Relaxed structures: P6/mmm YSi2(11-20) on Pnma PtSi(101)

2 cells of YSi2(11-20) on 2 of PtSi(101), with [1-100] along [010]; the film is strained by +2.7% and +2.4% in the plane and −2.8% along its normal. The learned potential PET-MAD placed the film on the substrate, for up to three pairs of terminations. DFT then relaxed up to 6 Å on each side of the interface, with the rest of the substrate held and the rest of the film rigid, and the same atoms of each slab alone.

The interface (24 Pt, 48 Si and 12 Y atoms), relaxed in r2SCAN+rVV10:
84
Lattice="7.2123 0 0 0 8.1648 0 0 0 35.84" pbc="T T F"
Si 0.901 5.942 6.603
Si 4.507 5.942 6.603
Pt 0.9 0.203 6.735
Pt 4.506 0.203 6.735
Pt 2.698 4.354 6.699
Pt 6.305 4.354 6.699
Si 0.899 2.577 7.264
Si 4.505 2.577 7.264
Si 2.705 0.484 8.169
Si 6.311 0.484 8.169
Si 2.713 5.231 8.843
Si 6.319 5.231 8.843
Pt 2.697 2.79 9.098
Pt 6.304 2.79 9.098
Pt 0.911 6.804 9.126
Pt 4.517 6.804 9.126
Pt 2.71 0.395 10.621
Pt 6.316 0.395 10.621
Pt 0.896 4.449 10.681
Pt 4.502 4.449 10.681
Si 0.904 2.035 10.798
Si 4.51 2.035 10.798
Si 0.901 6.823 11.501
Si 4.508 6.823 11.501
Si 2.705 4.743 12.272
Si 6.311 4.743 12.272
Si 2.686 1.393 12.963
Si 6.322 1.393 12.952
Pt 4.509 3.048 13.108
Pt 6.31 7.148 13.101
Pt 2.695 7.154 13.107
Pt 0.9 3.038 13.185
Pt 4.511 0.644 14.644
Pt 0.871 0.698 14.719
Pt 2.706 4.762 14.656
Pt 6.333 4.769 14.678
Si 0.901 6.418 14.88
Si 4.505 6.403 14.902
Si 4.542 2.976 15.471
Si 0.877 3.048 15.71
Si 2.706 1.024 16.41
Si 6.229 0.953 16.51
Si 2.653 5.739 16.997
Si 6.234 5.841 17.015
Pt 2.885 3.365 17.109
Pt 0.868 7.449 17.108
Pt 6.143 3.357 17.18
Pt 4.359 7.455 17.157
Si 2.589 7.415 18.999
Y 4.797 1.375 19.279
Si 2.247 3.042 19.317
Si 7.175 3.38 19.3
Si 0.128 6.799 19.278
Y 4.678 5.259 19.392
Si 6.013 7.45 21.128
Si 3.573 3.284 21.218
Si 3.605 7.37 21.22
Y 1.175 1.178 21.283
Si 5.967 3.264 21.275
Y 1.21 5.26 21.394
Y 4.784 1.212 23.247
Si 0.032 3.237 23.229
Si 2.392 3.204 23.229
Si 2.373 7.345 23.208
Si 7.191 7.323 23.197
Y 4.812 5.312 23.276
Y 1.201 1.213 25.188
Si 3.634 3.257 25.187
Si 5.98 3.25 25.19
Y 1.201 5.295 25.188
Si 3.634 7.34 25.187
Si 5.98 7.333 25.19
Y 4.807 1.21 27.232
Si 2.427 3.252 27.169
Si 7.194 3.257 27.169
Y 4.807 5.293 27.232
Si 2.427 7.335 27.169
Si 7.194 7.34 27.169
Y 1.199 1.214 28.947
Y 1.199 5.296 28.947
Si 3.549 3.248 29.229
Si 6.067 3.254 29.226
Si 3.549 7.331 29.229
Si 6.067 7.336 29.226

The strained slab of P6/mmm YSi2(11-20) alone (24 Si and 12 Y atoms), relaxed in r2SCAN+rVV10:
36
Lattice="7.2123 0 0 0 8.1648 0 0 0 23.04" pbc="T T F"
Si 2.26 3.28 6.492
Si 7.002 3.281 6.493
Si 2.259 7.362 6.492
Si 7.002 7.364 6.493
Y 4.629 1.24 6.744
Y 4.628 5.322 6.744
Y 1.024 1.24 8.522
Si 3.423 3.282 8.544
Si 5.836 3.279 8.543
Y 1.022 5.322 8.522
Si 3.423 7.365 8.544
Si 5.836 7.361 8.543
Y 4.629 1.24 10.545
Si 2.2 3.279 10.542
Si 7.053 3.283 10.543
Y 4.629 5.322 10.545
Si 2.2 7.361 10.542
Si 7.053 7.366 10.543
Y 1.022 1.24 12.495
Si 3.455 3.284 12.495
Si 5.8 3.278 12.497
Y 1.022 5.322 12.495
Si 3.455 7.367 12.495
Si 5.8 7.36 12.497
Y 4.628 1.238 14.54
Si 2.247 3.279 14.476
Si 7.014 3.285 14.476
Y 4.628 5.32 14.54
Si 2.247 7.362 14.476
Si 7.014 7.367 14.476
Y 1.019 1.241 16.254
Y 1.019 5.324 16.254
Si 3.369 3.276 16.536
Si 5.887 3.281 16.534
Si 3.369 7.358 16.536
Si 5.887 7.364 16.534
